Relaxed point defects in In2Se3 (P-3m1)

Each is one defect in a periodic cell, named by the atoms that it adds and removes. Nearby atoms may have rearranged, and its site needn't be the most stable one. Unless it was free, the lattice is the bulk crystal's, which may come from another functional.

One Se vacancy (In20Se29, charge +2), loosely relaxed in r2SCAN+rVV10:
49
Lattice="9.888 -3.4253 0 5.9328 3.4253 -9.5485 3.9552 6.8506 9.5485" pbc="T T T"
Se 15.414 0.122 -9.425
In 8.017 2.254 -7.704
In 12.009 2.358 -7.462
Se 9.978 1.132 -6.379
Se 7.955 4.491 -6.242
Se 13.907 1.207 -6.101
Se 13.961 5.52 -3.376
Se 12.03 2.26 -3.269
Se 9.994 -1.13 -3.178
Se 4.085 2.317 -3.227
Se 7.915 2.311 -3.179
Se 9.853 5.583 -3.237
In 2.1 1.082 -2.034
In 9.911 7.889 -1.97
In 5.964 1.087 -1.85
In 9.989 1.241 -1.95
In 11.934 4.58 -1.946
In 15.842 4.882 -1.679
In 13.584 0.974 -1.607
In 8.045 4.451 -1.644
Se 7.534 6.747 -0.285
Se 5.762 3.609 -0.156
Se 13.587 3.533 -0.083
Se 15.391 6.985 -0.1
Se 3.603 0.231 -0.006
Se 11.606 0.16 0.028
Se 9.741 3.365 0.045
Se 11.495 6.917 -0.034
Se 7.53 0.054 0.092
In 6.067 5.617 1.791
In 13.956 5.675 1.822
In 3.935 2.196 1.901
In 8.073 2.185 1.915
In 11.955 2.243 1.885
In 10.069 5.683 1.911
In 9.96 -1.266 2.001
In 17.972 5.817 2.105
Se 4.065 4.533 3.127
Se 15.95 4.526 3.072
Se 8.044 4.561 3.131
Se 12.024 4.544 3.207
Se 10.028 7.976 3.243
Se 10.006 1.055 3.257
Se 5.979 1.268 3.252
Se 11.924 2.27 6.349
Se 5.977 5.622 6.261
Se 10.036 5.705 6.262
In 8.027 4.461 7.342
In 11.97 4.601 7.666

One In vacancy (In19Se30, charge -3), loosely relaxed in r2SCAN+rVV10:
49
Lattice="9.888 -3.4253 0 5.9328 3.4253 -9.5485 3.9552 6.8506 9.5485" pbc="T T T"
In 11.881 2.337 -7.644
In 7.901 2.51 -7.58
Se 9.842 1.133 -6.421
Se 13.819 1.309 -6.336
Se 7.657 4.7 -6.307
Se 7.969 2.315 -3.251
Se 4.054 2.19 -3.188
Se 11.843 2.277 -3.233
Se 15.762 2.27 -3.192
Se 9.826 5.748 -3.201
Se 13.776 5.726 -3.238
Se 9.94 -1.131 -3.1
In 6.058 1.052 -1.9
In 13.785 1.095 -1.904
In 11.792 4.575 -1.883
In 15.724 4.593 -1.873
In 9.841 8.061 -1.872
In 2.046 1.136 -1.763
In 9.861 1.183 -1.815
In 7.848 4.582 -1.842
Se 7.744 -0.092 -0.139
Se 12.235 -0.082 -0.053
Se 3.916 -0.209 0
Se 10.165 3.267 -0.015
Se 6.257 3.371 0.043
Se 14.066 3.388 -0.041
Se 11.966 6.623 -0.041
Se 8.075 6.682 -0.021
Se 15.908 6.734 -0.041
Se 9.93 10.055 -0.045
In 5.971 5.741 1.735
In 13.844 5.688 1.775
In 9.896 5.815 1.829
In 7.861 2.365 2.027
In 17.83 5.962 1.963
In 11.651 2.277 2.094
In 3.684 2.388 2.12
Se 9.72 0.873 2.931
Se 15.843 4.601 3.122
Se 5.768 1.233 3.19
Se 11.835 4.646 3.209
Se 7.91 4.687 3.227
Se 3.952 4.752 3.21
Se 9.885 8.057 3.19
Se 11.79 2.283 6.326
Se 9.867 5.627 6.27
Se 5.913 5.735 6.331
In 7.884 4.587 7.688
In 11.843 4.578 7.726

One In vacancy (In19Se30, charge -2, atomic moments summing to 0.6 μB), loosely relaxed in r2SCAN+rVV10:
49
Lattice="9.888 -3.4253 0 5.9328 3.4253 -9.5485 3.9552 6.8506 9.5485" pbc="T T T"
In 11.909 2.345 -7.753
In 7.963 2.429 -7.605
Se 9.948 1.113 -6.409
Se 13.987 1.405 -6.398
Se 7.583 4.606 -6.284
Se 7.951 2.326 -3.287
Se 4.028 2.22 -3.176
Se 11.899 2.281 -3.226
Se 15.754 2.281 -3.175
Se 9.848 5.731 -3.167
Se 13.779 5.732 -3.207
Se 9.911 -1.13 -3.117
In 6.052 1.081 -1.903
In 9.86 1.208 -1.896
In 7.842 4.587 -1.86
In 15.738 4.602 -1.86
In 9.829 8.069 -1.885
In 2.018 1.14 -1.786
In 13.803 1.093 -1.841
In 11.817 4.567 -1.837
Se 7.769 -0.052 -0.152
Se 3.916 -0.214 -0.022
Se 12.21 -0.086 -0.009
Se 10.174 3.218 -0.018
Se 6.25 3.394 0.003
Se 14.11 3.422 -0.016
Se 12.017 6.631 0.002
Se 8.107 6.688 -0.005
Se 16.015 6.775 -0.015
Se 10.005 10.038 -0.048
In 13.829 5.65 1.82
In 5.974 5.781 1.775
In 9.889 5.796 1.851
In 17.906 5.942 1.878
In 7.758 2.362 1.992
In 11.587 2.183 2.053
In 3.598 2.367 2.155
Se 9.582 0.932 3.098
Se 15.898 4.671 3.148
Se 5.699 1.198 3.169
Se 11.802 4.574 3.205
Se 3.907 4.748 3.205
Se 7.883 4.665 3.23
Se 9.913 8.048 3.199
Se 11.781 2.276 6.318
Se 5.883 5.747 6.297
Se 9.831 5.654 6.27
In 7.827 4.61 7.668
In 11.799 4.591 7.685

One interstitial Se atom (In20Se31, charge -2), relaxed in r2SCAN+rVV10:
51
Lattice="9.888 -3.4253 0 5.9328 3.4253 -9.5485 3.9552 6.8506 9.5485" pbc="T T T"
In 11.974 2.323 -7.719
In 7.889 2.439 -7.094
Se 9.984 1.131 -6.37
Se 13.806 1.056 -6.341
Se 7.769 4.623 -5.574
Se 11.703 2.476 -3.346
Se 13.8 5.697 -3.25
Se 9.935 -1.142 -3.215
Se 3.95 2.268 -3.243
Se 7.942 2.203 -3.135
Se 15.747 2.284 -3.137
Se 9.806 5.686 -3.125
In 13.642 1.242 -2.11
In 1.99 1.102 -1.989
In 9.799 8.025 -2.015
In 5.937 1.09 -1.933
In 9.961 1.128 -1.8
In 15.806 4.608 -1.844
In 11.855 4.66 -1.762
In 7.809 4.494 -1.736
Se 4.562 -0.322 -0.196
Se 12.027 0.595 -0.155
Se 19.275 6.503 -0.223
Se 15.761 6.726 -0.086
Se 6.028 3.301 -0.008
Se 9.865 3.538 -0.012
Se 13.866 3.569 -0.015
Se 7.769 6.718 -0.004
Se 11.794 6.848 -0.01
Se 8.267 -0.117 0.086
Se 2.036 1.1 0.742
In 7.902 2.298 1.705
In 13.791 5.748 1.683
In 11.878 2.382 1.83
In 17.707 5.639 1.763
In 5.962 5.679 1.774
In 9.915 5.732 1.754
In 9.923 -1.119 2.161
In 3.79 2.197 2.52
Se 15.75 4.578 3.138
Se 6.025 1.137 3.244
Se 9.885 1.266 3.209
Se 7.946 4.574 3.15
Se 11.887 4.625 3.178
Se 3.972 4.67 3.224
Se 9.78 7.969 3.221
Se 11.755 2.208 6.126
Se 10.023 5.679 6.145
Se 5.975 5.675 6.321
In 11.872 4.473 7.56
In 8.056 4.561 7.555

One interstitial In atom (In21Se30, charge +3), loosely relaxed in r2SCAN+rVV10:
51
Lattice="9.888 -3.4253 0 5.9328 3.4253 -9.5485 3.9552 6.8506 9.5485" pbc="T T T"
In 7.89 2.214 -7.898
In 11.676 2.233 -7.685
Se 13.874 1.15 -6.486
Se 7.821 4.533 -6.491
Se 9.75 1.205 -6.289
In 5.938 3.416 -4.842
Se 9.825 -1.151 -3.349
Se 11.804 2.272 -3.285
Se 9.78 5.723 -3.293
Se 13.755 5.664 -3.319
Se 15.794 2.221 -3.242
Se 7.861 2.336 -3.178
Se 4 2.372 -3.185
In 11.741 4.61 -2.004
In 9.795 8.05 -2.012
In 1.826 1.131 -1.938
In 9.934 1.064 -1.912
In 13.738 1.264 -1.852
In 15.683 4.729 -1.859
In 5.908 1.154 -1.769
In 7.883 4.641 -1.8
Se 12.083 -0.213 -0.131
Se 8.196 -0.001 -0.141
Se 14.287 3.308 -0.066
Se 12.281 6.8 -0.066
Se 16.116 6.932 -0.054
Se 4.151 -0.02 -0.001
Se 6.246 3.281 0.035
Se 10.315 3.386 -0.025
Se 8.301 6.799 -0.021
In 9.889 -1.102 1.657
In 4.031 2.281 1.705
In 17.719 5.689 1.706
In 9.773 5.507 1.777
In 7.771 2.216 1.988
In 5.841 5.746 1.987
In 13.734 5.772 1.961
In 11.725 2.37 2.057
Se 3.825 4.52 3.136
Se 9.817 8.06 3.104
Se 5.802 1.068 3.242
Se 9.784 1.081 3.187
Se 7.815 4.576 3.229
Se 15.767 4.671 3.173
Se 11.741 4.682 3.281
Se 5.866 5.746 6.223
Se 11.715 2.267 6.283
Se 9.781 5.796 6.298
In 7.811 4.568 7.517
In 11.772 4.636 7.542
Se 4.164 6.739 9.434

Se in place of one In atom (In19Se31, charge +1), loosely relaxed in r2SCAN+rVV10:
50
Lattice="9.888 -3.4253 0 5.9328 3.4253 -9.5485 3.9552 6.8506 9.5485" pbc="T T T"
In 7.93 2.23 -7.769
In 11.877 2.332 -7.83
Se 9.944 1.18 -6.386
Se 13.964 1.258 -6.285
Se 7.778 4.65 -6.281
Se 13.761 5.691 -3.293
Se 3.922 2.268 -3.17
Se 7.859 2.327 -3.232
Se 11.877 2.252 -3.233
Se 15.737 2.261 -3.212
Se 9.825 5.704 -3.217
Se 9.796 -1.129 -3.091
In 9.827 1.243 -1.891
In 7.825 4.61 -1.888
In 11.786 4.559 -1.924
In 15.678 4.562 -1.94
In 9.817 8.003 -1.857
In 1.94 1.124 -1.848
In 13.797 1.128 -1.819
In 5.929 1.17 -1.809
Se 3.992 0.032 0.006
Se 12.057 0.013 0.006
Se 7.825 0.211 0.015
Se 10.156 3.313 -0.023
Se 6.063 3.528 -0.005
Se 14.18 3.49 0.025
Se 8.257 6.742 0.031
Se 12.233 6.777 -0.037
Se 16.232 6.955 -0.021
Se 10.133 10.131 0.028
In 7.725 2.215 1.824
In 11.773 2.207 1.843
In 3.907 2.329 1.781
In 17.88 5.73 1.785
In 5.887 5.733 1.913
In 13.774 5.662 1.919
In 9.79 5.741 2.013
Se 9.892 -1.171 2.089
Se 5.764 1.125 3.224
Se 7.846 4.471 3.223
Se 11.777 4.515 3.205
Se 3.888 4.597 3.205
Se 15.877 4.672 3.182
Se 9.785 1.002 3.269
Se 9.911 8.057 3.256
Se 11.771 2.168 6.293
Se 5.807 5.72 6.287
Se 9.74 5.749 6.321
In 11.705 4.504 7.478
In 7.763 4.566 7.582

In in place of one Se atom (In21Se29, charge +1), loosely relaxed in r2SCAN+rVV10:
50
Lattice="9.888 -3.4253 0 5.9328 3.4253 -9.5485 3.9552 6.8506 9.5485" pbc="T T T"
In 11.795 2.327 -7.928
In 7.681 2.368 -7.806
Se 14.012 1.001 -6.969
Se 9.824 1.285 -6.53
Se 8.037 4.439 -6.078
Se 10.022 -1.13 -3.303
Se 7.972 2.148 -3.285
Se 4.107 2.392 -3.292
Se 9.928 5.517 -3.299
Se 13.857 5.536 -3.289
Se 16.02 2.408 -3.174
Se 11.905 2.196 -3.119
In 5.956 1.033 -1.952
In 9.85 7.742 -2.021
In 2.135 1.325 -1.944
In 14.033 1.297 -1.925
In 7.942 4.361 -1.947
In 15.973 4.734 -1.872
In 9.887 1.061 -1.824
In 11.887 4.527 -1.812
Se 7.648 0.218 -0.05
Se 5.886 3.693 -0.074
Se 11.569 6.738 -0.056
Se 15.372 6.97 -0.137
Se 3.831 0.384 -0.025
Se 13.741 3.388 0.005
Se 9.724 3.475 -0.035
Se 11.427 -0.098 0.133
Se 7.93 7.599 0.176
In 19.205 6.787 0.264
In 13.804 5.835 1.742
In 11.96 2.249 1.795
In 7.898 2.266 1.773
In 9.959 5.623 1.827
In 5.859 5.68 1.795
In 4.054 2.102 2.032
In 10.248 -0.894 2.456
In 7.932 8.665 2.941
Se 11.971 4.531 3.125
Se 7.884 4.609 3.09
Se 6.084 1.01 3.243
Se 3.959 4.434 3.168
Se 9.905 1.444 3.335
Se 15.492 4.44 3.338
Se 10.169 7.721 3.514
Se 11.992 2.234 6.17
Se 10.022 5.624 6.238
Se 5.94 5.742 6.512
In 7.988 4.444 7.386
In 12.03 4.513 7.566

In in place of one Se atom (In21Se29, charge +3), relaxed in r2SCAN+rVV10:
50
Lattice="9.888 -3.4253 0 5.9328 3.4253 -9.5485 3.9552 6.8506 9.5485" pbc="T T T"
In 12.02 2.417 -7.374
In 8.024 2.46 -7.344
Se 10.015 1.178 -6.277
Se 14.005 1.258 -6.134
Se 7.962 4.746 -6.143
Se 10.033 5.33 -3.422
Se 14.046 5.672 -3.25
Se 3.962 2.305 -3.172
Se 15.933 2.346 -3.229
Se 7.953 2.257 -3.112
Se 11.965 2.285 -3.113
Se 9.793 -1.21 -3.04
In 14.029 1.191 -1.886
In 8.011 4.625 -1.917
In 12.085 4.628 -1.893
In 5.96 1.204 -1.787
In 9.983 1.177 -1.842
In 2.016 1.356 -1.757
In 15.938 4.549 -1.777
In 9.82 8.981 -0.726
Se 8.001 6.605 -0.061
Se 12.115 6.659 -0.082
Se 13.855 3.233 0.049
Se 5.711 3.292 0.03
Se 11.475 -0.061 0.127
Se 3.427 -0.037 0.075
Se 9.768 3.35 0.073
Se 16.22 6.626 0.056
Se 7.547 -0.093 0.157
In 3.982 2.157 1.799
In 11.763 2.471 1.849
In 6.033 5.843 1.765
In 7.939 2.415 1.94
In 9.794 5.67 1.883
In 13.759 5.773 1.877
In 9.967 -0.885 2.161
In 17.65 5.851 2.19
Se 3.934 4.601 2.978
Se 9.885 8.064 3.08
Se 5.973 1.32 3.31
Se 15.673 4.595 3.269
Se 7.81 4.68 3.296
Se 11.805 4.701 3.263
Se 9.909 1.374 3.378
In 3.948 4.374 5.561
Se 11.89 2.381 6.419
Se 5.898 5.844 6.361
Se 9.708 5.763 6.424
In 7.733 4.487 7.589
In 11.649 4.758 7.801

In in place of one Se atom (In21Se29, charge -1), loosely relaxed in r2SCAN+rVV10:
50
Lattice="9.888 -3.4253 0 5.9328 3.4253 -9.5485 3.9552 6.8506 9.5485" pbc="T T T"
In 11.786 2.315 -7.679
In 7.772 2.22 -7.61
Se 7.831 4.645 -6.39
Se 9.794 1.198 -6.33
Se 13.663 1.145 -6.211
Se 9.888 -0.989 -3.431
Se 9.813 5.384 -3.413
Se 15.768 2.237 -3.185
Se 3.868 2.28 -3.205
Se 11.821 2.261 -3.166
Se 13.862 5.67 -3.234
Se 7.832 2.199 -3.095
In 9.934 7.628 -2.202
In 1.824 1.152 -2.007
In 5.8 1.098 -1.908
In 11.876 4.554 -1.886
In 9.874 1.115 -1.784
In 13.787 1.137 -1.794
In 7.848 4.532 -1.803
In 15.803 4.538 -1.814
Se 11.622 6.69 -0.171
Se 7.907 6.762 -0.092
In 0.109 -0.011 -0.015
Se 4.26 0.018 -0.01
Se 12.026 0.095 0.036
Se 9.836 3.333 0.039
Se 5.987 3.409 0.033
Se 13.894 3.411 -0.025
Se 15.559 6.81 0.02
Se 8.278 -0.152 0.167
In 3.965 2.319 1.847
In 11.918 2.256 1.795
In 5.941 5.716 1.788
In 7.922 2.369 1.852
In 9.898 5.734 1.85
In 13.933 5.747 1.887
In 17.915 5.735 1.887
In 9.701 -0.879 2.369
Se 11.933 4.583 3.106
Se 5.956 1.185 3.199
Se 3.994 4.597 3.218
Se 7.913 4.646 3.196
Se 15.906 4.577 3.155
Se 9.921 1.445 3.403
Se 9.851 7.891 3.375
Se 5.992 5.603 6.326
Se 11.925 2.247 6.42
Se 9.97 5.628 6.353
In 12.048 4.648 7.615
In 7.985 4.516 7.696

In in place of one Se atom (In21Se29, charge -3), loosely relaxed in r2SCAN+rVV10:
50
Lattice="9.888 -3.4253 0 5.9328 3.4253 -9.5485 3.9552 6.8506 9.5485" pbc="T T T"
In 11.842 2.272 -7.71
In 7.854 2.306 -7.535
Se 9.858 1.139 -6.324
Se 13.745 1.225 -6.194
Se 7.993 4.624 -6.21
Se 9.928 -1.09 -3.306
Se 15.765 2.246 -3.188
Se 7.897 2.305 -3.152
Se 11.829 2.291 -3.151
Se 9.881 5.745 -3.173
Se 13.821 5.681 -3.197
Se 3.945 2.247 -3.138
In 9.885 8.109 -1.983
In 1.935 1.056 -1.903
In 5.94 1.11 -1.785
In 9.866 1.111 -1.821
In 13.803 1.125 -1.8
In 15.81 4.548 -1.838
In 7.89 4.607 -1.834
In 11.847 4.584 -1.801
Se 4.058 -0.033 0.019
Se 7.898 0.084 -0.016
Se 11.953 0.088 0.02
Se 5.899 3.382 0.015
Se 9.911 3.387 0.004
Se 13.889 3.421 -0.019
Se 7.823 6.703 -0.017
Se 11.866 6.715 0.044
Se 15.675 6.882 -0.034
In 9.853 10.211 0.011
In 7.918 2.235 1.809
In 11.882 2.237 1.83
In 3.957 2.282 1.837
In 5.983 5.717 1.803
In 9.922 5.734 1.848
In 13.834 5.736 1.789
In 9.878 -1.254 1.93
In 17.885 5.777 1.991
Se 7.952 4.529 3.148
Se 15.832 4.595 3.145
Se 5.932 1.143 3.194
Se 9.899 1.09 3.168
Se 11.895 4.527 3.168
Se 4.016 4.588 3.179
Se 9.88 7.894 3.386
Se 11.744 2.207 6.178
Se 6.049 5.649 6.206
Se 9.934 5.702 6.33
In 11.909 4.5 7.552
In 7.944 4.554 7.695

In in place of one Se atom (In21Se29, charge +2, atomic moments summing to 0.6 μB), loosely relaxed in r2SCAN+rVV10:
50
Lattice="9.888 -3.4253 0 5.9328 3.4253 -9.5485 3.9552 6.8506 9.5485" pbc="T T T"
In 11.823 2.316 -7.899
In 7.866 2.303 -7.823
Se 14.004 1.013 -6.903
Se 9.915 1.221 -6.469
Se 8.026 4.402 -6.126
Se 10.008 -1.134 -3.274
Se 8.004 2.156 -3.294
Se 4.079 2.364 -3.274
Se 9.933 5.54 -3.283
Se 13.877 5.54 -3.295
Se 11.934 2.198 -3.169
Se 16.029 2.404 -3.185
In 5.981 1.037 -2.01
In 9.849 7.753 -1.982
In 2.106 1.296 -1.915
In 14.039 1.29 -1.945
In 7.941 4.369 -1.946
In 11.909 4.518 -1.863
In 9.933 1.102 -1.842
In 15.954 4.705 -1.844
Se 15.394 7.01 -0.157
Se 7.607 0.128 -0.099
Se 5.862 3.671 -0.091
Se 3.752 0.331 0.021
Se 13.709 3.419 -0.005
Se 9.716 3.476 -0.035
Se 11.552 6.829 -0.002
Se 11.425 -0.073 0.115
Se 7.868 7.547 0.194
In 19.106 6.744 0.283
In 13.844 5.794 1.737
In 7.938 2.276 1.766
In 11.965 2.262 1.824
In 5.878 5.661 1.792
In 9.966 5.637 1.855
In 4.057 2.116 2.032
In 10.245 -0.908 2.407
In 7.91 8.688 3.048
Se 11.977 4.548 3.14
Se 7.898 4.609 3.099
Se 6.105 1.036 3.214
Se 3.966 4.438 3.18
Se 9.916 1.416 3.332
Se 15.484 4.4 3.359
Se 10.205 7.805 3.45
Se 9.942 5.656 6.138
Se 11.989 2.278 6.251
Se 5.918 5.735 6.504
In 7.977 4.451 7.363
In 11.927 4.62 7.503
